Relaxed structures from a DFT study of Ga on Cu's site at the extrinsic stacking fault on (111) in Cu (Fm-3m)

They can include metastable forms and reference structures, such as a clean host or a free molecule. Learned potentials proposed many of the starting structures, and made any amorphous part.

A guest at one site (Cu155Ga), relaxed in r2SCAN:
156
Lattice="7.5852 -4.3793 0 0 8.7586 0 0 0 26.8477" pbc="T T T"
Cu 5.057 -2.92 2.057
Cu 1.264 -0.73 2.056
Cu 3.793 -0.73 2.056
Cu 6.321 -0.73 2.056
Cu 0 1.46 2.056
Cu 2.528 1.46 2.056
Cu 5.057 1.46 2.056
Cu 1.264 3.649 2.056
Cu 3.792 3.649 2.056
Cu 6.321 3.649 2.056
Cu 0 5.839 2.057
Cu 2.528 5.839 2.056
Cu 6.321 -3.65 4.118
Cu 2.528 -1.46 4.117
Cu 5.057 -1.46 4.118
Cu 1.264 0.73 4.118
Cu 3.792 0.73 4.118
Cu 6.321 0.73 4.118
Cu 0 2.92 4.117
Cu 2.528 2.919 4.118
Cu 5.057 2.92 4.117
Cu 1.264 5.109 4.118
Cu 3.792 5.109 4.118
Cu 0 7.299 4.118
Cu 3.792 -2.19 6.18
Cu 6.321 -2.189 6.18
Cu 0.001 0.001 6.18
Cu 2.528 0 6.18
Cu 5.056 0.001 6.18
Cu 1.264 2.19 6.18
Cu 3.793 2.19 6.18
Cu 6.321 2.19 6.18
Cu -0.001 4.379 6.18
Cu 2.528 4.378 6.18
Cu 5.057 4.379 6.18
Cu 1.264 6.568 6.18
Cu 5.057 -2.92 8.242
Cu 7.583 -2.918 8.242
Cu 3.793 -0.732 8.242
Cu 6.319 -0.729 8.241
Cu 2.528 1.46 8.239
Cu 5.059 1.461 8.242
Cu 1.262 3.65 8.242
Cu 3.795 3.65 8.242
Cu 6.323 3.651 8.241
Cu 0 5.839 8.242
Cu 2.528 5.836 8.241
Cu 1.264 8.027 8.242
Cu 5.061 -1.462 10.314
Cu 7.583 -1.458 10.309
Cu 1.254 0.724 10.3
Cu 3.803 0.724 10.3
Cu 6.325 0.728 10.314
Cu 2.528 2.931 10.3
Cu 5.059 2.921 10.309
Cu 7.581 2.917 10.314
Cu 1.264 5.114 10.314
Cu 3.792 5.114 10.314
Cu 6.317 5.107 10.314
Cu 2.528 7.296 10.309
Cu 5.057 -2.92 12.387
Cu 7.568 -2.92 12.387
Cu 3.801 -0.745 12.387
Cu 6.321 -0.73 12.387
Ga 2.528 1.46 12.387
Cu 5.074 1.46 12.387
Cu 6.321 3.649 12.387
Cu 1.256 3.664 12.387
Cu 3.801 3.664 12.387
Cu 0 5.839 12.387
Cu 2.528 5.839 12.387
Cu 1.256 8.014 12.387
Cu 6.317 -2.187 14.459
Cu 2.528 -0.012 14.473
Cu 5.059 -0.001 14.464
Cu 7.581 0.002 14.459
Cu 1.254 2.196 14.473
Cu 3.803 2.196 14.473
Cu 6.325 2.192 14.459
Cu 2.528 4.382 14.464
Cu 5.061 4.381 14.459
Cu 7.583 4.378 14.464
Cu 1.264 6.565 14.459
Cu 3.792 6.565 14.459
Cu 5.057 -2.92 16.531
Cu 7.583 -2.921 16.532
Cu 3.795 -0.731 16.532
Cu 6.323 -0.731 16.532
Cu 2.528 1.46 16.534
Cu 5.059 1.459 16.532
Cu 6.319 3.648 16.532
Cu 1.264 3.652 16.532
Cu 3.793 3.652 16.532
Cu 0 5.839 16.531
Cu 2.528 5.842 16.532
Cu 1.262 8.028 16.532
Cu 6.321 -3.65 18.593
Cu 2.528 -1.459 18.593
Cu 5.057 -1.46 18.593
Cu 1.264 0.73 18.593
Cu 3.793 0.73 18.593
Cu 6.321 0.729 18.593
Cu 0.001 2.919 18.593
Cu 2.528 2.92 18.593
Cu 5.056 2.919 18.593
Cu 1.264 5.11 18.593
Cu 3.792 5.11 18.593
Cu -0.001 7.299 18.593
Cu 3.792 -2.19 20.655
Cu 6.321 -2.19 20.655
Cu 0 0 20.656
Cu 2.528 0 20.655
Cu 5.057 0 20.656
Cu 1.264 2.189 20.655
Cu 3.792 2.189 20.655
Cu 6.321 2.19 20.655
Cu 0 4.379 20.655
Cu 2.528 4.38 20.656
Cu 5.057 4.379 20.655
Cu 1.264 6.569 20.655
Cu 5.057 -2.92 22.716
Cu 1.264 -0.73 22.717
Cu 3.792 -0.73 22.717
Cu 6.321 -0.73 22.717
Cu 0 1.46 22.717
Cu 2.528 1.46 22.717
Cu 5.057 1.46 22.717
Cu 1.264 3.649 22.717
Cu 3.793 3.649 22.717
Cu 6.321 3.649 22.717
Cu 0 5.839 22.716
Cu 2.528 5.839 22.717
Cu 6.321 -3.649 24.779
Cu 2.528 -1.46 24.78
Cu 5.057 -1.46 24.779
Cu 1.264 0.73 24.78
Cu 3.793 0.73 24.78
Cu 6.321 0.73 24.779
Cu 0 2.92 24.78
Cu 2.528 2.92 24.78
Cu 5.057 2.92 24.78
Cu 1.264 5.109 24.779
Cu 3.793 5.109 24.779
Cu 0 7.299 24.779
Cu 3.793 -2.19 26.841
Cu 6.321 -2.19 26.841
Cu 0 0 26.841
Cu 2.528 0 26.841
Cu 5.057 0 26.841
Cu 1.264 2.19 26.841
Cu 3.793 2.19 26.841
Cu 6.321 2.19 26.841
Cu 0 4.379 26.841
Cu 2.528 4.379 26.841
Cu 5.057 4.379 26.841
Cu 1.264 6.569 26.841

A guest at one site (Cu155Ga), relaxed in r2SCAN:
156
Lattice="7.5852 -4.3793 0 0 8.7586 0 0 0 26.8477" pbc="T T T"
Cu 5.057 -2.919 2.054
Cu 1.264 -0.73 2.053
Cu 3.793 -0.73 2.054
Cu 6.321 -0.73 2.054
Cu 0 1.46 2.053
Cu 2.529 1.46 2.053
Cu 5.057 1.46 2.054
Cu 1.264 3.649 2.054
Cu 3.793 3.649 2.054
Cu 6.321 3.649 2.054
Cu 0 5.839 2.054
Cu 2.528 5.839 2.054
Cu 6.321 -3.649 4.115
Cu 2.528 -1.46 4.115
Cu 5.056 -1.459 4.116
Cu 1.264 0.73 4.113
Cu 3.792 0.731 4.115
Cu 6.321 0.73 4.116
Cu 0 2.919 4.115
Cu 2.529 2.919 4.115
Cu 5.058 2.92 4.116
Cu 1.264 5.108 4.116
Cu 3.793 5.109 4.116
Cu 0.001 7.299 4.115
Cu 6.317 -2.188 6.178
Cu 0.001 0 6.177
Cu 2.528 0 6.177
Cu 5.056 0.002 6.179
Cu 7.584 -0.002 6.179
Cu 1.264 2.189 6.177
Cu 3.796 2.192 6.178
Cu 6.323 2.19 6.179
Cu 2.53 4.377 6.179
Cu 5.058 4.381 6.179
Cu 1.264 6.565 6.178
Cu 3.79 6.569 6.179
Cu 5.053 -2.918 8.244
Cu 7.575 -2.914 8.233
Cu 3.797 -0.733 8.241
Cu 6.318 -0.727 8.244
Cu 2.538 1.465 8.233
Cu 5.06 1.461 8.244
Cu 6.316 3.647 8.241
Cu 1.264 3.655 8.241
Cu 3.796 3.652 8.244
Cu -0.001 5.835 8.244
Cu 2.529 5.835 8.244
Cu 1.264 8.017 8.233
Cu 5.06 -1.462 10.32
Cu 7.578 -1.444 10.32
Ga 1.264 0.73 10.319
Cu 3.809 0.728 10.32
Cu 6.321 0.73 10.32
Cu 2.536 2.935 10.32
Cu 5.054 2.918 10.32
Cu 7.575 2.906 10.32
Cu 1.264 5.113 10.32
Cu 3.793 5.109 10.32
Cu 6.304 5.108 10.32
Cu 2.538 7.285 10.32
Cu 5.053 -2.918 12.393
Cu 7.576 -2.914 12.403
Cu 3.797 -0.733 12.396
Cu 6.318 -0.727 12.393
Cu 2.538 1.465 12.403
Cu 5.06 1.461 12.393
Cu 6.316 3.647 12.396
Cu 1.264 3.655 12.396
Cu 3.796 3.652 12.393
Cu -0.001 5.835 12.393
Cu 2.529 5.835 12.393
Cu 1.264 8.018 12.403
Cu 6.317 -2.188 14.463
Cu 0.001 0 14.463
Cu 2.528 0 14.463
Cu 5.056 0.002 14.462
Cu 7.584 -0.002 14.462
Cu 1.264 2.189 14.463
Cu 3.796 2.192 14.463
Cu 6.323 2.189 14.462
Cu 2.53 4.377 14.462
Cu 5.058 4.381 14.462
Cu 1.264 6.565 14.463
Cu 3.79 6.569 14.462
Cu 5.056 -2.919 16.531
Cu 7.584 -2.919 16.53
Cu 3.792 -0.73 16.53
Cu 6.32 -0.73 16.531
Cu 2.529 1.46 16.53
Cu 5.057 1.46 16.531
Cu 1.264 3.649 16.53
Cu 3.793 3.65 16.531
Cu 6.321 3.65 16.53
Cu 0 5.838 16.531
Cu 2.528 5.838 16.531
Cu 1.264 8.028 16.53
Cu 6.321 -3.649 18.591
Cu 2.528 -1.46 18.591
Cu 5.056 -1.46 18.591
Cu 1.264 0.73 18.589
Cu 3.793 0.73 18.591
Cu 6.321 0.73 18.592
Cu 0 2.92 18.591
Cu 2.528 2.92 18.591
Cu 5.057 2.92 18.591
Cu 1.264 5.109 18.591
Cu 3.793 5.109 18.592
Cu 0 7.299 18.591
Cu 3.793 -2.19 20.654
Cu 6.321 -2.19 20.653
Cu 0 0 20.653
Cu 2.528 0 20.653
Cu 5.057 0 20.654
Cu 1.264 2.189 20.653
Cu 3.793 2.19 20.653
Cu 6.321 2.19 20.654
Cu 0 4.379 20.654
Cu 2.528 4.379 20.654
Cu 5.057 4.379 20.654
Cu 1.264 6.569 20.653
Cu 5.057 -2.919 22.715
Cu 1.264 -0.73 22.715
Cu 3.792 -0.73 22.715
Cu 6.321 -0.73 22.715
Cu 0 1.46 22.715
Cu 2.528 1.46 22.715
Cu 5.057 1.46 22.715
Cu 1.264 3.649 22.715
Cu 3.793 3.649 22.715
Cu 6.321 3.65 22.715
Cu 0 5.839 22.715
Cu 2.528 5.839 22.715
Cu 6.321 -3.649 24.777
Cu 2.528 -1.46 24.777
Cu 5.057 -1.46 24.777
Cu 1.264 0.73 24.777
Cu 3.793 0.73 24.777
Cu 6.321 0.73 24.777
Cu 0 2.919 24.777
Cu 2.528 2.919 24.777
Cu 5.057 2.92 24.777
Cu 1.264 5.109 24.777
Cu 3.793 5.109 24.777
Cu 0 7.299 24.777
Cu 3.793 -2.19 26.839
Cu 6.321 -2.189 26.839
Cu 0 0 26.839
Cu 2.528 0 26.839
Cu 5.057 0 26.839
Cu 1.264 2.19 26.839
Cu 3.793 2.19 26.839
Cu 6.321 2.19 26.839
Cu 0 4.379 26.839
Cu 2.528 4.379 26.839
Cu 5.057 4.379 26.839
Cu 1.264 6.568 26.839

A guest at one site (Cu155Ga), relaxed in r2SCAN:
156
Lattice="7.5852 -4.3793 0 0 8.7586 0 0 0 26.8477" pbc="T T T"
Cu 2.528 1.46 2.047
Cu 5.057 -2.92 2.052
Cu 1.265 -0.73 2.051
Cu 3.792 -0.73 2.051
Cu 6.319 -0.729 2.052
Cu 0 1.46 2.051
Cu 5.057 1.46 2.051
Cu 1.264 3.649 2.051
Cu 3.793 3.649 2.051
Cu 6.322 3.65 2.052
Cu 0 5.839 2.052
Cu 2.528 5.837 2.052
Cu 6.322 -3.647 4.116
Cu 5.054 -1.46 4.116
Cu 7.581 -1.458 4.113
Cu 1.265 0.73 4.11
Cu 3.792 0.73 4.11
Cu 6.32 0.732 4.116
Cu 2.528 2.919 4.11
Cu 5.06 2.922 4.113
Cu 1.263 5.107 4.116
Cu 3.794 5.107 4.116
Cu 0.003 7.299 4.116
Cu 2.528 7.295 4.113
Cu 6.317 -2.187 6.182
Cu 2.528 -0.011 6.167
Cu 5.06 -0.002 6.176
Cu 7.581 0.002 6.182
Cu 1.255 2.195 6.167
Cu 3.802 2.195 6.167
Cu 6.325 2.192 6.182
Cu 2.528 4.382 6.176
Cu 5.061 4.381 6.182
Cu 7.582 4.378 6.176
Cu 1.264 6.565 6.182
Cu 3.792 6.565 6.182
Cu 5.057 -2.92 8.25
Cu 7.568 -2.92 8.25
Cu 3.801 -0.745 8.25
Cu 6.321 -0.73 8.25
Ga 2.528 1.46 8.255
Cu 5.074 1.46 8.25
Cu 6.321 3.649 8.25
Cu 1.256 3.664 8.25
Cu 3.801 3.664 8.25
Cu 0 5.839 8.25
Cu 2.528 5.839 8.25
Cu 1.256 8.014 8.25
Cu 5.06 -1.462 10.325
Cu 7.583 -1.458 10.331
Cu 1.254 0.724 10.34
Cu 3.803 0.724 10.34
Cu 6.325 0.728 10.325
Cu 2.528 2.932 10.34
Cu 5.059 2.921 10.331
Cu 7.581 2.918 10.325
Cu 1.264 5.113 10.325
Cu 3.792 5.113 10.325
Cu 6.317 5.107 10.325
Cu 2.528 7.296 10.331
Cu 5.057 -2.92 12.395
Cu 7.583 -2.918 12.396
Cu 3.792 -0.732 12.396
Cu 6.318 -0.728 12.396
Cu 2.528 1.46 12.399
Cu 5.059 1.461 12.396
Cu 1.262 3.65 12.396
Cu 3.795 3.65 12.396
Cu 6.324 3.651 12.396
Cu 0 5.839 12.395
Cu 2.528 5.836 12.396
Cu 1.264 8.026 12.396
Cu 6.32 -2.189 14.461
Cu 0.001 0.001 14.461
Cu 2.528 -0.001 14.462
Cu 5.055 0.001 14.461
Cu 7.584 0 14.461
Cu 1.264 2.19 14.462
Cu 3.793 2.19 14.462
Cu 6.322 2.19 14.461
Cu 2.528 4.378 14.461
Cu 5.058 4.38 14.461
Cu 1.264 6.568 14.461
Cu 3.792 6.568 14.461
Cu 5.057 -2.92 16.529
Cu 1.264 -0.73 16.529
Cu 3.792 -0.73 16.529
Cu 6.32 -0.729 16.528
Cu 0 1.46 16.529
Cu 2.528 1.46 16.527
Cu 5.057 1.46 16.529
Cu 1.264 3.649 16.529
Cu 3.793 3.649 16.529
Cu 6.322 3.65 16.528
Cu 0 5.839 16.529
Cu 2.528 5.838 16.528
Cu 6.321 -3.649 18.59
Cu 2.528 -1.46 18.589
Cu 5.057 -1.46 18.59
Cu 1.264 0.73 18.588
Cu 3.792 0.73 18.588
Cu 6.321 0.73 18.59
Cu 0 2.92 18.589
Cu 2.528 2.919 18.588
Cu 5.057 2.92 18.589
Cu 1.264 5.109 18.59
Cu 3.793 5.109 18.59
Cu 0 7.299 18.59
Cu 3.792 -2.19 20.651
Cu 6.321 -2.19 20.651
Cu 0 0 20.651
Cu 2.528 0 20.651
Cu 5.057 0 20.651
Cu 1.264 2.19 20.651
Cu 3.793 2.19 20.651
Cu 6.321 2.19 20.651
Cu 0 4.379 20.651
Cu 2.528 4.379 20.651
Cu 5.057 4.379 20.651
Cu 1.264 6.569 20.651
Cu 5.057 -2.92 22.712
Cu 1.264 -0.73 22.713
Cu 3.792 -0.73 22.713
Cu 6.321 -0.73 22.712
Cu 0 1.46 22.713
Cu 2.528 1.46 22.712
Cu 5.057 1.46 22.713
Cu 1.264 3.649 22.713
Cu 3.793 3.649 22.713
Cu 6.321 3.649 22.712
Cu 0 5.839 22.712
Cu 2.528 5.839 22.712
Cu 6.321 -3.649 24.775
Cu 2.528 -1.46 24.774
Cu 5.057 -1.46 24.775
Cu 1.265 0.73 24.775
Cu 3.792 0.73 24.775
Cu 6.321 0.73 24.775
Cu 0 2.92 24.774
Cu 2.528 2.919 24.775
Cu 5.057 2.92 24.774
Cu 1.264 5.109 24.775
Cu 3.793 5.109 24.775
Cu 0 7.299 24.775
Cu 3.792 -2.19 26.837
Cu 6.321 -2.189 26.837
Cu 0 0 26.836
Cu 2.528 0 26.836
Cu 5.057 0 26.836
Cu 1.264 2.19 26.836
Cu 3.793 2.19 26.836
Cu 6.321 2.19 26.837
Cu -0.001 4.379 26.837
Cu 2.528 4.379 26.836
Cu 5.057 4.379 26.837
Cu 1.264 6.568 26.837

A guest at one site (Cu155Ga), relaxed in r2SCAN:
156
Lattice="7.5852 -4.3793 0 0 8.7586 0 0 0 26.8477" pbc="T T T"
Cu 5.057 -2.92 2.059
Cu 7.568 -2.92 2.059
Cu 3.801 -0.745 2.059
Cu 6.321 -0.73 2.059
Ga 2.528 1.46 2.059
Cu 5.074 1.46 2.059
Cu 6.321 3.649 2.059
Cu 1.256 3.664 2.059
Cu 3.801 3.664 2.059
Cu 0 5.839 2.059
Cu 2.528 5.839 2.059
Cu 1.256 8.014 2.059
Cu 5.06 -1.462 4.129
Cu 7.582 -1.458 4.134
Cu 1.254 0.724 4.144
Cu 3.802 0.724 4.144
Cu 6.324 0.728 4.129
Cu 2.528 2.931 4.144
Cu 5.06 2.921 4.134
Cu 7.582 2.918 4.129
Cu 1.264 5.113 4.129
Cu 3.792 5.113 4.129
Cu 6.318 5.107 4.129
Cu 2.528 7.296 4.134
Cu 3.794 -2.187 6.195
Cu 6.322 -2.192 6.195
Cu 2.528 0.001 6.201
Cu 5.061 -0.002 6.198
Cu 1.265 2.189 6.201
Cu 3.792 2.189 6.201
Cu 6.32 2.187 6.195
Cu 0.003 4.38 6.195
Cu 2.528 4.384 6.198
Cu 5.054 4.38 6.195
Cu 7.581 4.377 6.198
Cu 1.263 6.571 6.195
Cu 5.057 -2.92 8.257
Cu 1.264 -0.73 8.259
Cu 3.793 -0.73 8.259
Cu 6.323 -0.731 8.257
Cu 0 1.459 8.259
Cu 2.528 1.46 8.263
Cu 5.057 1.459 8.259
Cu 1.265 3.65 8.259
Cu 3.792 3.65 8.259
Cu 6.319 3.648 8.257
Cu 0 5.839 8.257
Cu 2.528 5.841 8.257
Cu 6.321 -3.65 10.325
Cu 2.528 -1.459 10.326
Cu 5.057 -1.46 10.325
Cu 1.264 0.73 10.326
Cu 3.793 0.73 10.326
Cu 6.321 0.729 10.325
Cu 0 2.919 10.326
Cu 2.528 2.92 10.326
Cu 5.056 2.919 10.326
Cu 1.265 5.11 10.325
Cu 3.792 5.11 10.325
Cu -0.001 7.299 10.325
Cu 5.057 -2.92 12.39
Cu 1.264 -0.73 12.39
Cu 3.793 -0.73 12.39
Cu 6.321 -0.73 12.39
Cu 0 1.46 12.39
Cu 2.528 1.46 12.391
Cu 5.057 1.46 12.39
Cu 1.264 3.65 12.39
Cu 3.793 3.65 12.39
Cu 6.321 3.649 12.39
Cu 0 5.839 12.39
Cu 2.528 5.839 12.39
Cu 3.792 -2.19 14.455
Cu 6.321 -2.189 14.455
Cu 0 0 14.455
Cu 2.528 0 14.455
Cu 5.057 0 14.455
Cu 1.264 2.19 14.455
Cu 3.793 2.19 14.455
Cu 6.321 2.19 14.455
Cu 0 4.379 14.455
Cu 2.528 4.379 14.455
Cu 5.057 4.379 14.455
Cu 1.264 6.569 14.455
Cu 5.057 -2.92 16.522
Cu 1.264 -0.73 16.522
Cu 3.793 -0.73 16.522
Cu 6.321 -0.73 16.522
Cu 0 1.46 16.522
Cu 2.528 1.46 16.521
Cu 5.057 1.46 16.522
Cu 1.264 3.649 16.522
Cu 3.793 3.649 16.522
Cu 6.321 3.649 16.522
Cu 0 5.839 16.522
Cu 2.528 5.839 16.522
Cu 6.321 -3.649 18.582
Cu 2.528 -1.46 18.582
Cu 5.057 -1.46 18.582
Cu 1.265 0.73 18.582
Cu 3.792 0.73 18.582
Cu 6.321 0.73 18.582
Cu 0 2.92 18.582
Cu 2.528 2.919 18.582
Cu 5.057 2.92 18.582
Cu 1.264 5.109 18.582
Cu 3.793 5.109 18.582
Cu 0 7.299 18.582
Cu 3.792 -2.19 20.645
Cu 6.321 -2.189 20.645
Cu 0 0 20.644
Cu 2.528 0 20.643
Cu 5.057 0 20.644
Cu 1.264 2.19 20.643
Cu 3.793 2.19 20.643
Cu 6.321 2.19 20.645
Cu -0.001 4.379 20.645
Cu 2.528 4.379 20.644
Cu 5.057 4.379 20.645
Cu 1.264 6.568 20.645
Cu 5.057 -2.92 22.707
Cu 1.265 -0.73 22.705
Cu 3.792 -0.73 22.705
Cu 6.319 -0.729 22.707
Cu 0 1.46 22.705
Cu 2.528 1.46 22.701
Cu 5.057 1.46 22.705
Cu 1.264 3.649 22.705
Cu 3.793 3.649 22.705
Cu 6.323 3.65 22.707
Cu 0 5.839 22.707
Cu 2.528 5.837 22.707
Cu 6.322 -3.647 24.77
Cu 5.054 -1.46 24.77
Cu 7.581 -1.458 24.767
Cu 1.265 0.73 24.764
Cu 3.792 0.73 24.764
Cu 6.32 0.732 24.77
Cu 2.528 2.919 24.764
Cu 5.061 2.922 24.767
Cu 1.263 5.107 24.77
Cu 3.794 5.107 24.77
Cu 0.003 7.299 24.77
Cu 2.528 7.294 24.767
Cu 6.317 -2.187 26.837
Cu 2.528 -0.011 26.821
Cu 5.06 -0.002 26.831
Cu 7.582 0.002 26.837
Cu 1.254 2.195 26.821
Cu 3.802 2.195 26.821
Cu 6.324 2.192 26.837
Cu 2.528 4.383 26.831
Cu 5.06 4.381 26.837
Cu 7.582 4.378 26.831
Cu 1.264 6.565 26.837
Cu 3.792 6.565 26.837

A guest at one site (Cu155Ga), relaxed in r2SCAN:
156
Lattice="7.5852 -4.3793 0 0 8.7586 0 0 0 26.8477" pbc="T T T"
Cu 5.054 -2.918 2.07
Cu 1.274 -0.736 2.081
Cu 3.796 -0.732 2.065
Cu 6.321 -0.726 2.065
Cu 0 1.471 2.081
Cu 2.531 1.461 2.07
Cu 5.053 1.458 2.065
Cu 3.789 3.647 2.065
Cu 6.311 3.644 2.081
Cu 1.264 3.654 2.065
Cu 0 5.836 2.07
Cu 2.532 5.837 2.065
Cu 6.322 -3.65 4.137
Cu 2.532 -1.462 4.134
Cu 5.059 -1.46 4.131
Cu 1.264 0.73 4.137
Cu 3.791 0.727 4.131
Cu 6.319 0.732 4.131
Cu 0 2.924 4.134
Cu 2.526 2.92 4.131
Cu 5.053 2.917 4.134
Cu 1.266 5.111 4.131
Cu 3.794 5.107 4.131
Cu 0 7.299 4.137
Cu 3.794 -2.191 6.194
Cu 6.322 -2.189 6.196
Cu 0 0 6.2
Cu 2.528 -0.001 6.196
Cu 5.057 0 6.194
Cu 1.264 2.19 6.196
Cu 3.791 2.189 6.194
Cu 6.32 2.19 6.196
Cu 0 4.381 6.194
Cu 2.528 4.379 6.194
Cu 5.057 4.379 6.196
Cu 1.265 6.569 6.196
Cu 5.057 -2.92 8.256
Cu 1.265 -0.73 8.257
Cu 3.793 -0.73 8.256
Cu 6.321 -0.729 8.256
Cu 0 1.46 8.257
Cu 2.528 1.46 8.256
Cu 5.056 1.46 8.256
Cu 1.264 3.65 8.256
Cu 3.792 3.649 8.256
Cu 6.321 3.649 8.257
Cu 0 5.839 8.256
Cu 2.529 5.839 8.256
Cu 6.321 -3.65 10.323
Cu 2.529 -1.46 10.323
Cu 5.057 -1.46 10.323
Cu 1.264 0.73 10.323
Cu 3.793 0.73 10.323
Cu 6.321 0.73 10.323
Cu 0 2.92 10.323
Cu 2.528 2.92 10.323
Cu 5.056 2.919 10.323
Cu 1.264 5.109 10.323
Cu 3.793 5.109 10.323
Cu 0 7.299 10.323
Cu 5.057 -2.92 12.387
Cu 1.264 -0.73 12.388
Cu 3.793 -0.73 12.388
Cu 6.321 -0.73 12.388
Cu 0 1.46 12.388
Cu 2.528 1.46 12.387
Cu 5.057 1.46 12.388
Cu 1.264 3.65 12.388
Cu 3.793 3.649 12.388
Cu 6.321 3.649 12.388
Cu 0 5.839 12.387
Cu 2.529 5.839 12.388
Cu 3.792 -2.19 14.453
Cu 6.321 -2.19 14.453
Cu 0 0 14.452
Cu 2.528 0 14.453
Cu 5.057 0 14.453
Cu 1.264 2.19 14.453
Cu 3.793 2.19 14.453
Cu 6.321 2.19 14.453
Cu 0 4.379 14.453
Cu 2.528 4.379 14.453
Cu 5.057 4.379 14.453
Cu 1.264 6.569 14.453
Cu 5.056 -2.919 16.519
Cu 1.264 -0.73 16.519
Cu 3.793 -0.73 16.519
Cu 6.321 -0.73 16.519
Cu 0 1.459 16.519
Cu 2.529 1.46 16.519
Cu 5.057 1.46 16.519
Cu 1.264 3.649 16.519
Cu 3.793 3.65 16.519
Cu 6.321 3.65 16.519
Cu 0 5.839 16.519
Cu 2.528 5.839 16.519
Cu 6.321 -3.649 18.579
Cu 2.528 -1.46 18.58
Cu 5.056 -1.46 18.58
Cu 1.265 0.73 18.579
Cu 3.793 0.73 18.58
Cu 6.321 0.729 18.58
Cu 0 2.919 18.58
Cu 2.529 2.92 18.58
Cu 5.057 2.92 18.58
Cu 1.264 5.109 18.58
Cu 3.792 5.11 18.58
Cu 0 7.298 18.579
Cu 3.791 -2.189 20.643
Cu 6.32 -2.19 20.641
Cu 0 0 20.638
Cu 2.528 0.001 20.641
Cu 5.057 0 20.643
Cu 1.265 2.189 20.641
Cu 3.794 2.191 20.643
Cu 6.322 2.189 20.641
Cu 0 4.377 20.643
Cu 2.528 4.379 20.643
Cu 5.057 4.38 20.641
Cu 1.264 6.569 20.641
Cu 5.053 -2.917 22.703
Cu 1.264 -0.73 22.7
Cu 3.791 -0.727 22.706
Cu 6.319 -0.732 22.706
Cu 0 1.459 22.7
Cu 2.532 1.462 22.703
Cu 5.059 1.46 22.706
Cu 1.266 3.647 22.706
Cu 6.322 3.65 22.7
Cu 3.794 3.652 22.706
Cu 0 5.834 22.703
Cu 2.526 5.839 22.706
Cu 6.311 -3.644 24.757
Cu 2.531 -1.461 24.767
Cu 5.053 -1.458 24.773
Cu 1.274 0.736 24.757
Cu 3.796 0.732 24.773
Cu 6.321 0.726 24.773
Cu 0 2.923 24.767
Cu 2.532 2.921 24.773
Cu 5.054 2.918 24.767
Cu 1.264 5.105 24.773
Cu 3.789 5.111 24.773
Cu 0 7.287 24.757
Cu 3.793 -2.19 26.842
Cu 6.313 -2.175 26.842
Ga 0 0 26.842
Cu 2.545 0 26.842
Cu 5.057 0 26.842
Cu 1.273 2.204 26.842
Cu 3.793 2.19 26.842
Cu 6.312 2.175 26.842
Cu 0 4.379 26.842
Cu 2.528 4.379 26.842
Cu 5.04 4.379 26.842
Cu 1.273 6.554 26.842
